Relaxed structures: Fd-3m ZnAl2O4(110) on Pbam Bi2Al4O9(100)

1 cell of ZnAl2O4(110) on 1 of Bi2Al4O9(100), with [1-10] along [001]; the film is strained by +0.5% and −0.4% in the plane and +0.1% along its normal. The learned potential PET-MAD placed the film on the substrate, for up to three pairs of terminations. DFT then relaxed up to 6 Å on each side of the interface, with the rest of the substrate held and the rest of the film rigid, and the same atoms of each slab alone.

The interface (48 Al, 10 Bi, 101 O and 14 Zn atoms), relaxed in r2SCAN+rVV10:
173
Lattice="5.6766 0 0 0 8.1016 0 0 0 56" pbc="T T F"
Bi 0.001 1.064 7.568
O 0.001 7.503 8.781
O 1.371 1.789 8.891
O 4.304 1.779 8.896
O 2.837 7.452 8.982
Al 2.838 2.262 9.664
Al 1.436 7.83 9.946
Al 4.241 7.832 9.942
O 2.837 3.84 10.286
O 5.676 0.478 11.018
O 2.834 0.953 10.986
O 1.448 6.399 11.087
O 4.227 6.402 11.088
Al 2.839 5.299 11.211
Bi 0 2.693 11.337
Bi 5.676 6.749 12.612
Al 2.837 1.318 12.756
O 0 4.592 12.799
O 1.407 2.356 12.935
O 4.268 2.356 12.933
O 2.838 4.758 12.88
O 2.838 0 13.9
Al 1.477 4.051 13.9
Al 4.199 4.051 13.9
O 1.421 5.721 14.874
O 4.256 5.721 14.874
O 2.838 3.345 14.958
O 0 3.496 15.002
Al 2.838 6.788 15.045
Bi 0 1.337 15.185
Bi 0 5.388 16.463
Al 2.838 2.737 16.603
O 0 7.547 16.646
O 2.838 7.396 16.691
O 1.421 1.67 16.774
O 4.256 1.67 16.774
Al 1.477 0 17.748
Al 4.199 0 17.748
O 2.838 4.051 17.748
O 1.421 6.432 18.722
O 4.256 6.432 18.722
O 0 0.554 18.85
O 2.838 0.706 18.806
Al 2.838 5.364 18.893
Bi 0 2.713 19.033
Bi 0 6.764 20.311
Al 2.838 1.313 20.451
O 0 4.605 20.494
O 2.838 4.757 20.538
O 1.421 2.381 20.622
O 4.256 2.381 20.622
O 2.838 0 21.596
Al 1.477 4.051 21.596
Al 4.199 4.051 21.596
O 2.836 3.303 22.606
O 1.4 5.742 22.608
O 4.276 5.75 22.59
O 5.675 3.506 22.721
Al 2.833 6.788 22.733
Bi 0.066 1.351 22.943
Bi 5.631 5.333 24.198
Al 2.905 2.725 24.277
O 4.313 1.653 24.443
O 2.881 7.451 24.366
O 1.45 1.704 24.49
O 0.053 7.665 24.702
O 3.106 4.236 25.088
Al 4.15 0.04 25.448
Al 1.627 0.032 25.459
O 2.892 1.083 26.405
O 1.579 6.413 26.414
O 4.22 6.46 26.435
Al 2.919 5.211 26.48
O 2.877 3.952 27.833
Bi 0.066 5.871 27.899
Al 2.895 1.835 28.112
O 0.067 7.952 28.364
O 2.899 0.018 28.542
O 1.639 1.943 29.523
O 4.157 1.946 29.517
Zn 2.898 4.938 29.567
Al 1.499 8.03 29.639
Al 4.301 8.03 29.635
O 1.398 6.16 29.802
O 4.399 6.16 29.802
Zn 0.06 2.872 29.869
O 0.06 8.009 30.907
O 2.901 0.195 30.987
Al 2.899 2.03 31.053
Al 0.06 6.083 31.098
O 2.899 3.908 31.222
O 0.061 4.159 31.238
Zn 0.061 0.992 32.518
O 1.627 2.15 32.488
O 4.172 2.151 32.488
Al 1.488 4.052 32.515
Al 4.311 4.052 32.515
O 1.321 5.95 32.53
O 4.477 5.949 32.531
Zn 2.899 7.09 32.488
O 2.899 3.931 33.769
O 0.061 4.151 33.768
Al 2.9 2.015 33.932
Al 0.061 6.067 33.933
O 2.9 0.099 34.097
O 0.06 7.984 34.097
O 1.642 1.909 35.359
O 4.156 1.907 35.359
Zn 0.06 3.033 35.358
Zn 2.899 5.049 35.359
O 1.318 6.176 35.358
O 4.481 6.173 35.358
Al 1.48 8.093 35.358
Al 4.318 8.092 35.359
O 2.9 0.1 36.619
O 0.061 7.982 36.62
Al 2.899 2.016 36.785
Al 0.061 6.066 36.784
O 2.899 3.933 36.949
O 0.061 4.15 36.949
Zn 0.06 0.998 38.211
O 1.643 2.122 38.21
O 4.157 2.125 38.21
Al 1.48 4.041 38.21
Al 4.318 4.042 38.21
O 1.318 5.958 38.211
O 4.481 5.96 38.211
Zn 2.899 7.084 38.209
O 2.899 3.931 39.472
O 0.061 4.151 39.471
Al 2.9 2.015 39.636
Al 0.061 6.067 39.637
O 2.9 0.099 39.801
O 0.06 7.984 39.801
O 1.642 1.909 41.062
O 4.156 1.907 41.062
Zn 0.06 3.033 41.061
Zn 2.899 5.049 41.062
O 1.318 6.176 41.062
O 4.481 6.173 41.062
Al 1.48 8.093 41.062
Al 4.318 8.092 41.062
O 2.9 0.1 42.323
O 0.061 7.982 42.324
Al 2.899 2.016 42.488
Al 0.061 6.066 42.487
O 2.899 3.933 42.652
O 0.061 4.15 42.653
Zn 2.898 6.99 43.847
Zn 0.061 0.956 43.925
O 1.611 2.132 43.883
O 4.186 2.132 43.883
Al 1.494 4.072 43.919
Al 4.304 4.072 43.919
O 1.3 5.948 43.913
O 4.497 5.949 43.912
Al 2.898 2.033 45.229
O 2.899 3.893 45.196
O 0.061 4.162 45.195
O 2.898 0.147 45.344
Al 0.06 6.018 45.495
O 0.061 8.003 45.631
Zn 0.059 2.916 46.561
Al 1.618 7.966 46.626
Al 4.18 7.966 46.623
O 1.576 1.818 46.691
O 4.221 1.816 46.687
O 1.428 6.211 46.697
O 4.37 6.211 46.697
Zn 2.9 4.998 47.143
Al 2.901 2.007 47.916
O 2.9 0.187 47.969
O 2.905 3.603 48.438

The strained slab of Fd-3m ZnAl2O4(110) alone (28 Al, 56 O and 14 Zn atoms), relaxed in r2SCAN+rVV10:
98
Lattice="5.6766 0 0 0 8.1016 0 0 0 33.6" pbc="T T F"
O 2.906 3.603 6.581
O 2.902 0.186 7.037
Al 2.902 2.004 7.09
Zn 2.902 4.991 7.88
O 1.583 1.818 8.326
O 4.22 1.817 8.328
O 1.431 6.208 8.318
O 4.373 6.209 8.318
Al 1.622 7.961 8.381
Al 4.181 7.961 8.382
Zn 0.063 2.912 8.451
O 0.064 8.001 9.381
Al 0.063 6.017 9.518
O 2.901 0.145 9.662
Al 2.901 2.033 9.774
O 2.901 3.897 9.812
O 0.063 4.16 9.817
Zn 0.063 0.959 11.082
O 1.617 2.134 11.125
O 4.186 2.134 11.125
Al 1.496 4.073 11.093
Al 4.307 4.073 11.093
O 1.303 5.95 11.098
O 4.5 5.95 11.098
Zn 2.901 6.995 11.163
O 2.901 3.933 12.36
O 0.063 4.152 12.359
Al 2.902 2.017 12.524
Al 0.063 6.069 12.525
O 2.902 0.101 12.689
O 0.062 7.985 12.689
Zn 0.062 3.035 13.949
O 1.32 6.178 13.95
O 4.483 6.175 13.95
O 1.644 1.911 13.95
O 4.158 1.909 13.95
Zn 2.901 5.051 13.95
Al 1.482 8.095 13.95
Al 4.32 8.093 13.95
O 2.902 0.102 15.211
O 0.063 7.984 15.212
Al 2.901 2.018 15.376
Al 0.063 6.068 15.376
O 2.901 3.934 15.54
O 0.063 4.151 15.541
Zn 0.062 1 16.802
O 1.645 2.124 16.801
O 4.159 2.127 16.802
Al 1.482 4.043 16.802
Al 4.32 4.044 16.802
O 1.32 5.96 16.802
O 4.483 5.962 16.802
Zn 2.901 7.086 16.801
O 2.901 3.933 18.064
O 0.063 4.152 18.062
Al 2.902 2.017 18.227
Al 0.063 6.069 18.228
O 2.902 0.101 18.392
O 0.062 7.985 18.392
O 1.644 1.911 19.654
O 4.158 1.909 19.654
Zn 0.062 3.035 19.653
Zn 2.901 5.051 19.654
O 1.32 6.178 19.653
O 4.483 6.175 19.653
Al 1.482 8.095 19.653
Al 4.32 8.093 19.654
O 2.902 0.102 20.914
O 0.063 7.984 20.915
Al 2.901 2.018 21.08
Al 0.063 6.068 21.079
O 2.901 3.934 21.244
O 0.063 4.151 21.244
Zn 2.901 6.992 22.439
Zn 0.063 0.958 22.517
O 1.613 2.134 22.475
O 4.188 2.133 22.475
Al 1.496 4.074 22.51
Al 4.306 4.074 22.51
O 1.302 5.95 22.504
O 4.499 5.951 22.503
Al 2.9 2.034 23.82
O 2.901 3.895 23.787
O 0.063 4.164 23.787
O 2.9 0.149 23.935
Al 0.062 6.019 24.086
O 0.063 8.005 24.222
Zn 0.061 2.918 25.153
Al 1.62 7.968 25.217
Al 4.182 7.968 25.214
O 1.578 1.82 25.282
O 4.223 1.818 25.279
O 1.43 6.213 25.288
O 4.372 6.213 25.289
Zn 2.902 5 25.735
Al 2.903 2.009 26.508
O 2.902 0.189 26.56
O 2.907 3.605 27.029
